Relaxed structures from a DFT study of a Ga dangling bond (backed by two As and one O) near the interface of Al2O3 on Ga-terminated GaAs(001)

They can include metastable forms and reference structures, such as a clean host or a free molecule. Learned potentials proposed many of the starting structures, and made any amorphous part.

A reaction's end (Al56As48Ga56H3O96, net moment 1 μB), relaxed in r2SCAN:
259
Lattice="11.3358 0 0 0 11.3358 0 -0.0466 0.1965 31.2178" pbc="T T T"
Ga 8.591 8.639 0.098
Ga 8.142 2.697 0.242
O 1.603 3.87 0.183
Ga 2.556 8.826 0.228
Ga 5.801 5.499 0.309
Ga 0.3 0.013 0.4
H 8.843 0.027 0.51
Ga 5.252 0.458 0.492
Ga 2.857 2.872 0.991
As 9.798 4.268 1.376
As 9.647 10.362 1.438
As 1.229 7.16 1.454
As 7.055 7.248 1.503
As 4.088 10.047 1.718
As 6.9 1.5 1.899
As 4.321 4.475 1.922
As 1.402 1.343 2.086
Ga 8.463 5.725 2.926
Ga 11.2 2.987 3.022
Ga 2.667 5.872 3.042
Ga 5.6 8.603 3.01
Ga 11.26 8.57 3.029
Ga 8.375 0.103 3.259
Ga 5.643 3.007 3.323
Ga 2.841 11.303 3.396
As 9.844 7.131 4.445
As 9.839 1.569 4.538
As 1.32 4.367 4.467
As 4.153 7.229 4.473
As 7.112 4.435 4.569
As 1.311 9.899 4.612
As 6.984 9.947 4.556
As 4.219 1.522 4.661
Ga 11.258 0.091 5.931
Ga 5.585 5.805 5.907
Ga 11.258 5.76 5.92
Ga 8.441 8.524 5.925
Ga 5.633 0.081 6.022
Ga 2.724 2.951 5.959
Ga 8.455 2.961 5.99
Ga 2.78 8.567 6.007
As 4.184 4.369 7.335
As 9.844 9.993 7.329
As 1.327 1.501 7.368
As 7.046 1.526 7.392
As 9.87 4.355 7.391
As 1.342 7.151 7.377
As 6.998 7.17 7.374
As 4.187 10.006 7.402
Ga 2.757 0.087 8.797
Ga 8.462 0.079 8.77
Ga 5.585 2.939 8.775
Ga 11.253 2.912 8.795
Ga 8.419 5.746 8.79
Ga 2.779 5.76 8.781
Ga 5.606 8.597 8.808
Ga 11.269 8.602 8.779
As 4.187 1.504 10.189
As 9.852 1.479 10.219
As 1.359 4.332 10.158
As 7.005 4.333 10.22
As 4.171 7.192 10.214
As 9.832 7.187 10.181
As 1.35 10.003 10.231
As 7.044 10.021 10.183
Ga 11.288 5.767 11.546
Ga 5.629 0.086 11.594
Ga 2.742 2.914 11.574
Ga 8.396 2.862 11.63
Ga 5.599 5.789 11.622
Ga 8.43 8.604 11.616
Ga 11.281 0.093 11.66
Ga 2.767 8.591 11.682
As 9.888 4.314 12.917
As 4.139 4.344 12.951
As 1.318 7.125 13.047
As 6.978 7.253 13.044
As 4.25 10.034 13.042
As 1.372 1.533 13.053
As 6.984 1.455 13.101
As 9.868 9.974 13.054
Ga 8.48 5.759 14.235
Ga 2.879 0.162 14.432
Ga 5.479 2.945 14.397
Ga 11.267 2.983 14.435
Ga 2.766 5.697 14.441
Ga 11.3 8.586 14.496
Ga 8.423 11.312 14.496
Ga 5.537 8.605 14.597
As 6.985 4.439 15.565
As 9.863 1.489 15.794
As 9.826 7.04 15.814
As 1.577 9.967 15.77
As 1.349 4.311 15.949
As 3.994 7.18 15.892
As 4.113 1.645 15.983
As 7.078 9.95 16.085
Ga 8.214 2.893 16.878
Ga 0.216 0.19 16.962
Ga 5.614 5.808 17.036
Ga 5.806 0.396 17.216
Ga 0.155 5.977 17.311
Ga 8.202 8.013 17.337
Ga 2.373 2.718 17.594
Ga 2.642 8.576 17.673
O 6.984 1.781 17.873
O 6.661 7.147 17.941
O 0.896 7.679 17.889
H 5.03 4.735 18.028
O 1.282 1.235 18.177
O 8.697 3.7 18.44
O 11.158 10.407 18.415
O 4.311 8.395 18.63
O 4.779 11.229 18.68
Al 11.099 8.701 18.799
O 11.246 5.087 18.913
O 9.423 8.001 18.85
O 2.819 3.884 18.987
O 2.31 9.978 19.206
Al 7.537 2.431 19.488
Al 5.815 7.617 19.528
Al 1.112 11.289 19.545
Al 10.023 3.873 19.662
Al 4.013 9.749 19.776
Al 5.203 0.787 20.099
O 6.384 3.777 20.071
Al 4.384 4.046 20.065
Al 1.38 4.75 20.109
O 4.917 6.059 20.201
O 6.915 0.754 20.305
O 9.128 2.303 20.292
O 0.336 3.166 20.328
O 1.88 6.598 20.265
O 7.338 6.907 20.392
O 6.07 9.305 20.422
Al 8.878 7.684 20.571
O -0.02 8.597 20.575
O 4.347 2.231 20.68
O 9.043 4.907 20.85
Al 7.231 5.196 20.799
O 10.894 11.28 20.762
O 1.854 0.883 20.987
Al 3.464 6.693 21.025
O 8.734 9.363 21.103
O 3.828 8.444 21.15
Al 7.328 10.499 21.191
O 4.275 11.014 21.175
Al 9.734 1.126 21.342
O 3.084 4.655 21.258
Al 0.573 7.07 21.395
O 0.314 5.286 21.641
Al 10.402 9.799 21.579
Al 0.895 2.208 21.651
Al 3.383 1.187 21.815
O 9.891 7.128 22.034
O 8.563 0.243 22.215
Al 5.015 9.277 22.235
Al 9.994 5.253 22.382
O 6.756 5.206 22.517
O 10.765 1.848 22.605
O 2.167 2.739 22.797
O 6.463 10.328 22.828
O 3.544 6.549 22.899
Al 2.981 4.483 23.015
O 1.053 7.679 23.004
O 6.03 7.868 23.021
O 6.673 2.109 23.251
O 9.018 3.851 23.304
Al 5.386 6.182 23.318
O 10.748 9.682 23.311
O 3.985 0.853 23.453
Al 7.228 3.794 23.5
O 4.627 4.369 23.612
O 3.721 9.405 23.592
Al 7.656 0.345 23.746
Al 10.649 7.611 23.812
Al 2.648 7.916 23.78
Al 9.841 2.454 23.993
O 10.639 5.816 24.013
Al 7.132 8.853 24.073
O 1.486 0.681 24.25
Al 5.336 1.62 24.268
Al 3.075 10.892 24.448
O 2.035 4.441 24.543
O 8.239 10.182 24.548
Al 0.376 10.664 24.457
Al 1.542 2.566 24.591
O 8.77 7.799 24.657
O 8.761 1.389 24.83
O 11.163 3.083 24.941
O 1.757 9.687 25.009
O 6.81 4.209 25.149
O 5.283 6.281 25.075
O 6.421 0.496 25.203
Al 4.997 4.452 25.406
Al 10.874 4.8 25.391
O 4.683 2.647 25.515
O 2.333 7.182 25.457
Al 9.475 9.374 25.478
O 11.017 8.159 25.556
O 6.107 8.949 25.611
O 10.595 10.768 25.802
O 3.984 11.388 25.928
Al 2.25 5.46 25.998
Al 1.33 8.455 26.218
O 2.034 2.297 26.339
O 9.389 5.128 26.316
Al 5.847 7.33 26.338
Al 7.795 1.152 26.415
Al 5.646 10.52 26.361
Al 8.961 7.086 26.482
Al 3.703 1.724 26.594
Al 7.606 4.558 26.7
O 3.748 4.863 26.667
O 0.633 5.245 26.722
O 7.335 6.497 26.803
O 7.944 2.782 27.035
O 8.873 8.898 27.067
Al 10.54 11.082 27.53
O 4.606 7.224 27.589
O 6.681 11.482 27.604
Al 0.859 2.276 27.74
O 2.074 9.003 27.75
O 9.084 0.682 27.797
O 6.065 4.518 27.805
O 4.822 9.828 27.835
O 0.733 0.522 27.928
O 10.685 3.169 27.94
O 9.945 6.909 27.98
Al 10.406 5.164 28.083
O 4.37 1.667 28.205
Al 4.532 5.531 28.279
Al 9.042 2.624 28.433
Al 3.735 8.534 28.383
O 10.991 9.708 28.518
Al 9.641 8.542 28.738
O 8.661 4.502 28.762
Al 4.822 11.301 28.764
Al 1.415 10.367 28.894
O 1.911 2.859 29.019
O 3.115 5.353 29.232
Al 7.671 11.437 29.21
Al 6.984 4.852 29.289
O 3.016 11.295 29.27
Al 3.143 1.725 29.505
O 0.127 5.351 29.558
O 8.376 9.783 29.646
O 5.746 6.064 29.721
O 8.193 1.847 29.836
Al 1.729 4.55 29.769
O 3.502 8.495 30.064
O 5.988 11.417 30.09
O 11.041 1.485 30.406
O 9.765 7.7 30.454
H 0.111 2.32 30.686
O 1.168 10.189 30.699
O 6.901 4.215 30.925
O 3.912 1.949 31.053
Ga 10.843 6.239 31.117

A reaction's end (Al56As48Ga56H3O96, net moment 1 μB), relaxed in r2SCAN:
259
Lattice="11.3358 0 0 0 11.3358 0 -0.0466 0.1965 31.2178" pbc="T T T"
O 1.446 3.543 0.069
Ga 8.639 8.708 0.117
Ga 8.16 2.812 0.326
Ga 5.798 5.532 0.314
Ga 2.565 8.816 0.254
Ga 5.268 0.465 0.484
Ga 0.351 11.215 0.643
Ga 2.834 2.808 0.989
As 9.859 4.307 1.401
As 1.245 7.134 1.466
As 7.087 7.267 1.5
As 4.125 10.039 1.711
As 9.861 10.066 1.73
As 6.946 1.467 1.877
As 4.29 4.45 1.876
As 1.46 1.31 2.208
Ga 8.471 5.727 2.923
Ga 5.616 8.578 3.016
Ga 11.185 2.941 3.075
Ga 2.699 5.869 3.073
Ga 11.293 8.518 3.058
Ga 8.438 0.065 3.227
Ga 5.648 2.985 3.297
Ga 2.916 11.246 3.448
As 1.338 4.349 4.474
As 9.85 7.115 4.458
As 4.183 7.212 4.503
As 7.003 9.947 4.541
As 9.838 1.526 4.581
As 7.114 4.417 4.556
As 1.331 9.866 4.629
As 4.257 1.511 4.681
Ga 11.274 5.741 5.928
Ga 5.602 5.778 5.923
Ga 8.445 8.524 5.93
Ga 5.666 0.063 6.036
Ga 11.265 0.054 5.955
Ga 2.737 2.94 5.97
Ga 8.441 2.936 5.993
Ga 2.782 8.524 6.028
As 1.339 1.48 7.371
As 7.057 1.509 7.421
As 4.199 4.348 7.353
As 9.869 4.339 7.382
As 1.345 7.124 7.404
As 7.013 7.153 7.379
As 4.192 9.987 7.397
As 9.857 9.962 7.354
Ga 2.768 0.069 8.803
Ga 8.474 0.057 8.784
Ga 5.586 2.914 8.795
Ga 11.259 2.898 8.788
Ga 2.787 5.734 8.795
Ga 8.433 5.732 8.799
Ga 5.612 8.579 8.806
Ga 11.268 8.568 8.805
As 4.188 1.482 10.21
As 9.861 1.466 10.222
As 1.359 4.311 10.168
As 7.011 4.318 10.226
As 4.177 7.177 10.219
As 9.834 7.161 10.212
As 1.357 9.985 10.236
As 7.046 10.002 10.191
Ga 8.4 2.847 11.633
Ga 2.739 2.893 11.584
Ga 11.291 5.742 11.561
Ga 5.604 5.774 11.625
Ga 8.426 8.585 11.627
Ga 5.633 11.399 11.605
Ga 11.288 0.079 11.661
Ga 2.772 8.576 11.686
As 9.887 4.295 12.93
As 4.138 4.33 12.952
As 6.986 1.441 13.105
As 1.37 1.517 13.065
As 1.322 7.111 13.053
As 6.974 7.238 13.058
As 4.252 10.016 13.054
As 9.869 9.963 13.056
Ga 8.478 5.744 14.24
Ga 2.882 0.15 14.436
Ga 5.479 2.931 14.395
Ga 11.262 2.965 14.441
Ga 2.765 5.682 14.444
Ga 11.302 8.576 14.493
Ga 8.423 11.298 14.497
Ga 5.535 8.588 14.608
As 6.98 4.426 15.569
As 9.857 1.476 15.801
As 9.823 7.035 15.812
As 1.576 9.957 15.773
As 3.992 7.159 15.904
As 4.11 1.638 15.986
As 1.343 4.302 15.95
As 7.076 9.942 16.09
Ga 8.21 2.882 16.88
Ga 0.214 0.183 16.96
Ga 5.615 5.79 17.046
Ga 5.803 0.389 17.213
Ga 0.149 5.973 17.303
Ga 8.199 8.009 17.333
Ga 2.367 2.716 17.591
Ga 2.645 8.562 17.66
O 6.975 1.778 17.884
O 6.662 7.136 17.945
O 0.897 7.672 17.889
H 5.033 4.715 18.048
O 1.277 1.232 18.176
O 8.69 3.697 18.442
O 11.152 10.406 18.418
O 4.313 8.396 18.634
O 4.778 11.219 18.682
O 9.424 7.999 18.849
Al 11.1 8.697 18.791
O 11.237 5.094 18.913
O 2.806 3.886 18.99
O 2.303 9.976 19.208
Al 7.533 2.439 19.49
Al 5.816 7.621 19.523
Al 1.11 11.288 19.537
Al 10.014 3.881 19.66
Al 4.001 9.75 19.774
Al 4.386 4.049 20.05
Al 5.204 0.784 20.092
O 6.383 3.782 20.079
Al 1.375 4.754 20.094
O 4.928 6.066 20.199
O 6.914 0.755 20.312
O 9.12 2.314 20.302
O 0.327 3.173 20.324
O 1.886 6.597 20.258
O 7.337 6.92 20.397
O 6.067 9.306 20.437
Al 8.878 7.691 20.565
O -0.019 8.6 20.57
O 4.347 2.231 20.667
O 9.036 4.919 20.85
Al 7.22 5.209 20.8
O 10.893 11.288 20.763
O 1.853 0.886 20.98
Al 3.47 6.69 21.019
O 8.734 9.373 21.095
O 3.82 8.445 21.154
Al 7.328 10.503 21.191
O 4.274 11.016 21.176
Al 9.731 1.131 21.34
O 3.101 4.666 21.255
Al 0.583 7.078 21.383
Al 0.892 2.21 21.637
O 0.313 5.297 21.635
Al 10.402 9.802 21.567
Al 3.383 1.192 21.802
O 9.887 7.143 22.034
O 8.564 0.249 22.22
Al 5.019 9.28 22.224
Al 9.993 5.271 22.372
O 6.749 5.221 22.522
O 10.764 1.857 22.602
O 2.164 2.753 22.78
O 6.466 10.333 22.832
O 3.544 6.552 22.902
Al 2.986 4.496 23.008
O 1.056 7.693 22.993
O 6.026 7.875 23.033
O 6.677 2.13 23.249
O 9.02 3.871 23.311
Al 5.382 6.19 23.332
O 10.736 9.683 23.305
O 3.984 0.874 23.447
Al 7.228 3.815 23.505
O 4.624 4.376 23.63
O 3.726 9.415 23.586
Al 7.648 0.355 23.741
Al 10.654 7.631 23.797
Al 2.651 7.929 23.767
Al 9.836 2.463 23.983
O 10.64 5.837 24.004
Al 7.126 8.865 24.078
O 1.483 0.684 24.212
Al 5.333 1.649 24.256
Al 0.375 10.671 24.436
Al 3.076 10.903 24.431
O 2.028 4.448 24.531
Al 1.538 2.568 24.555
O 8.229 10.201 24.562
O 8.763 7.817 24.664
O 8.752 1.409 24.831
O 11.16 3.086 24.939
O 1.757 9.701 24.993
O 5.266 6.291 25.093
O 6.409 0.513 25.193
O 6.806 4.233 25.154
Al 4.988 4.466 25.429
Al 10.863 4.807 25.366
O 2.324 7.196 25.448
O 4.687 2.66 25.521
O 11.016 8.183 25.545
Al 9.479 9.393 25.47
O 6.1 8.955 25.616
O 10.604 10.792 25.791
O 3.979 11.387 25.921
Al 2.24 5.474 25.976
Al 1.331 8.478 26.208
O 2.031 2.271 26.291
O 9.385 5.137 26.302
Al 5.641 10.529 26.348
Al 7.778 1.165 26.399
Al 5.829 7.341 26.354
Al 8.958 7.111 26.471
Al 3.704 1.723 26.58
Al 7.596 4.591 26.704
O 3.716 4.875 26.69
O 0.624 5.244 26.704
O 7.334 6.525 26.812
O 7.896 2.793 27.043
O 8.881 8.933 27.072
Al 10.528 11.087 27.518
O 4.575 7.231 27.6
O 6.681 11.5 27.593
Al 0.858 2.292 27.672
O 2.076 9.039 27.733
O 9.071 0.7 27.783
O 6.046 4.554 27.802
O 4.843 9.841 27.842
O 10.683 3.174 27.941
O 0.68 0.565 27.987
Al 10.437 5.198 28.048
O 9.966 6.933 27.95
O 4.393 1.686 28.183
Al 4.507 5.541 28.311
Al 9.023 2.696 28.396
Al 3.729 8.569 28.378
O 11.01 9.722 28.507
O 8.642 4.538 28.721
Al 9.658 8.565 28.727
Al 4.862 11.332 28.746
O 1.933 2.852 28.925
Al 1.421 10.389 28.906
O 3.028 11.311 29.232
Al 7.712 11.466 29.186
Al 6.976 4.907 29.279
O 3.153 5.274 29.346
Al 3.159 1.74 29.473
O 0.154 5.356 29.52
O 5.744 6.109 29.723
O 8.43 9.879 29.678
Al 1.708 4.489 29.753
O 8.467 1.859 29.924
O 3.463 8.502 30.051
O 6.039 11.5 30.063
O 9.756 7.761 30.404
H 10.19 1.74 30.482
O 11.147 1.613 30.676
O 1.185 10.235 30.719
H 0.285 2.483 30.931
O 6.886 4.222 30.892
O 3.909 1.936 31.035
Ga 10.813 6.287 31.067

A reaction's end (Al56As48Ga56H3O96, net moment 1 μB), relaxed in r2SCAN:
259
Lattice="11.3358 0 0 0 11.3358 0 -0.0466 0.1965 31.2178" pbc="T T T"
O 1.654 3.755 0.046
Ga 8.643 8.684 0.134
Ga 8.159 2.719 0.241
Ga 2.584 8.81 0.227
Ga 0.396 0.045 0.325
Ga 5.791 5.494 0.301
Ga 5.232 0.474 0.465
Ga 2.855 2.798 0.999
As 9.824 4.271 1.369
As 1.28 7.115 1.459
As 7.056 7.246 1.491
As 4.096 10.05 1.722
As 6.944 1.445 1.858
As 4.323 4.42 1.904
As 9.789 9.93 1.878
As 1.355 1.312 2.17
Ga 8.46 5.718 2.903
Ga 5.595 8.585 3.005
Ga 11.178 2.976 3.064
Ga 2.694 5.816 3.053
Ga 0.023 8.468 3.085
Ga 8.382 0.041 3.24
Ga 5.678 2.965 3.299
Ga 2.855 11.287 3.413
As 9.806 1.542 4.54
As 1.322 4.347 4.486
As 9.838 7.099 4.456
As 4.158 7.202 4.474
As 7.119 4.417 4.555
As 1.328 9.878 4.632
As 6.961 9.93 4.569
As 4.237 1.51 4.661
Ga 11.245 0.077 5.927
Ga 11.266 5.74 5.939
Ga 5.589 5.781 5.901
Ga 8.437 8.519 5.925
Ga 5.628 0.067 6.035
Ga 2.734 2.932 5.961
Ga 8.441 2.941 5.992
Ga 2.785 8.53 6.017
As 4.188 4.353 7.338
As 9.843 9.978 7.333
As 1.329 1.48 7.361
As 7.04 1.512 7.404
As 9.864 4.336 7.389
As 1.342 7.133 7.394
As 7.001 7.15 7.37
As 4.18 9.985 7.405
Ga 2.752 0.07 8.8
Ga 8.462 0.067 8.774
Ga 5.583 2.926 8.784
Ga 11.258 2.896 8.79
Ga 2.784 5.742 8.789
Ga 8.42 5.732 8.792
Ga 5.607 8.579 8.806
Ga 11.269 8.591 8.787
As 4.182 1.49 10.19
As 9.853 1.469 10.217
As 1.358 4.316 10.158
As 7.005 4.323 10.223
As 4.173 7.18 10.216
As 9.83 7.174 10.183
As 1.347 9.992 10.237
As 7.042 10.008 10.18
Ga 11.289 5.756 11.546
Ga 5.629 0.074 11.595
Ga 2.741 2.901 11.577
Ga 8.398 2.854 11.632
Ga 5.601 5.78 11.626
Ga 8.428 8.595 11.617
Ga 11.28 0.087 11.664
Ga 2.769 8.581 11.686
As 4.137 4.335 12.949
As 9.888 4.306 12.916
As 1.318 7.116 13.047
As 6.976 7.247 13.047
As 4.249 10.027 13.044
As 6.983 1.447 13.098
As 1.371 1.526 13.056
As 9.865 9.968 13.053
Ga 8.481 5.753 14.234
Ga 2.881 0.158 14.435
Ga 5.48 2.939 14.396
Ga 11.267 2.979 14.437
Ga 2.769 5.691 14.443
Ga 11.3 8.582 14.495
Ga 8.421 11.306 14.498
Ga 5.535 8.6 14.603
As 6.984 4.437 15.56
As 9.861 1.486 15.792
As 9.823 7.04 15.809
As 1.576 9.964 15.768
As 1.347 4.311 15.949
As 3.991 7.177 15.894
As 4.112 1.644 15.983
As 7.074 9.95 16.088
Ga 8.215 2.895 16.874
Ga 0.216 0.19 16.959
Ga 5.613 5.805 17.036
Ga 5.805 0.399 17.221
Ga 0.153 5.984 17.305
Ga 8.2 8.013 17.336
Ga 2.37 2.722 17.597
Ga 2.64 8.585 17.68
O 6.986 1.784 17.868
O 6.659 7.146 17.937
O 0.895 7.684 17.885
H 5.029 4.725 18.017
O 1.282 1.235 18.169
O 8.694 3.711 18.431
O 11.158 10.41 18.413
O 4.314 8.408 18.621
O 4.774 11.242 18.685
O 9.421 8.004 18.846
Al 11.096 8.703 18.797
O 11.241 5.101 18.907
O 2.816 3.892 18.987
O 2.313 9.979 19.203
Al 7.532 2.437 19.485
Al 5.811 7.626 19.524
Al 1.114 11.291 19.542
Al 10.017 3.885 19.655
Al 4.019 9.757 19.778
Al 5.196 0.796 20.108
O 6.381 3.784 20.063
Al 4.384 4.052 20.063
Al 1.374 4.762 20.102
O 4.916 6.063 20.183
O 6.91 0.766 20.302
O 9.128 2.309 20.279
O 0.334 3.176 20.309
O 1.882 6.604 20.264
O 7.332 6.92 20.39
O 6.068 9.318 20.412
Al 8.873 7.692 20.569
O -0.02 8.602 20.571
O 4.344 2.242 20.682
O 9.035 4.919 20.84
Al 7.221 5.207 20.793
O 10.894 11.287 20.761
O 1.858 0.892 20.969
Al 3.469 6.691 21.024
O 3.837 8.444 21.144
O 8.732 9.375 21.092
Al 7.326 10.509 21.188
O 4.27 11.023 21.182
Al 9.73 1.133 21.334
O 3.095 4.67 21.259
Al 0.574 7.078 21.394
Al 0.892 2.214 21.627
O 0.305 5.294 21.63
Al 10.4 9.803 21.573
Al 3.376 1.204 21.824
O 9.885 7.139 22.029
O 8.557 0.255 22.21
Al 5.011 9.284 22.239
Al 9.986 5.267 22.374
O 6.738 5.213 22.508
O 10.762 1.871 22.586
O 2.169 2.747 22.77
O 6.461 10.335 22.823
O 3.553 6.552 22.901
Al 2.991 4.497 23.018
O 1.056 7.682 23.003
O 6.028 7.88 23.03
O 6.661 2.122 23.256
O 9.01 3.866 23.29
Al 5.389 6.192 23.334
O 10.747 9.668 23.304
O 3.985 0.88 23.461
Al 7.218 3.804 23.495
O 4.625 4.366 23.642
O 3.711 9.413 23.585
Al 7.646 0.362 23.742
Al 10.643 7.628 23.813
Al 2.65 7.919 23.781
Al 9.836 2.469 23.975
O 10.632 5.83 24.006
Al 7.125 8.879 24.078
O 1.477 0.664 24.182
Al 5.331 1.638 24.298
Al 0.382 10.651 24.443
Al 1.534 2.556 24.541
O 2.019 4.454 24.524
O 8.245 10.199 24.541
Al 3.078 10.904 24.45
O 8.773 7.817 24.666
O 8.764 1.405 24.816
O 11.159 3.09 24.928
O 1.761 9.696 25.033
O 6.822 4.235 25.142
O 5.292 6.293 25.087
O 6.426 0.508 25.197
Al 5.01 4.459 25.438
Al 10.88 4.809 25.376
O 2.331 7.183 25.451
Al 9.468 9.392 25.489
O 4.719 2.653 25.58
O 11.016 8.165 25.564
O 6.113 8.978 25.621
O 10.599 10.781 25.784
O 3.993 11.398 25.922
Al 2.25 5.46 25.987
O 2.036 2.269 26.242
Al 1.335 8.45 26.228
O 9.405 5.137 26.319
Al 5.87 7.354 26.334
Al 7.811 1.161 26.4
Al 5.653 10.551 26.396
Al 8.979 7.101 26.484
Al 3.691 1.728 26.627
Al 7.614 4.581 26.692
O 3.742 4.886 26.676
O 0.635 5.238 26.717
O 7.354 6.511 26.8
O 7.932 2.799 27.023
O 8.87 8.912 27.082
Al 10.578 11.137 27.5
O 4.643 7.257 27.584
O 6.76 11.481 27.574
Al 0.895 2.35 27.66
O 9.131 0.737 27.78
O 6.057 4.541 27.787
O 2.068 8.961 27.778
O 0.757 0.576 27.918
O 4.821 9.858 27.862
O 10.694 3.177 27.973
O 9.959 6.926 27.986
Al 10.418 5.177 28.082
O 4.207 1.585 28.273
Al 4.527 5.575 28.273
Al 9.038 2.639 28.4
Al 3.751 8.532 28.404
O 10.988 9.746 28.492
O 2.06 3.074 28.745
Al 9.652 8.565 28.739
O 8.656 4.511 28.754
Al 1.39 10.312 28.917
Al 4.685 11.285 28.852
O 3.102 5.577 29.235
Al 7.657 11.448 29.199
Al 6.978 4.853 29.276
O 2.954 11.171 29.352
Al 2.834 1.644 29.586
O 0.147 5.383 29.553
Al 1.787 4.612 29.675
O 5.756 6.067 29.721
O 8.41 9.838 29.708
O 8.294 1.836 29.861
O 3.579 8.492 30.098
O 5.977 11.434 30.068
O 1.135 1.508 30.367
O 9.786 7.731 30.456
H 0.945 2.422 30.694
O 1.103 10.058 30.731
O 6.895 4.2 30.911
O 3.87 1.898 31.039
Ga 10.86 6.262 31.099
H 10.153 0.411 31.195
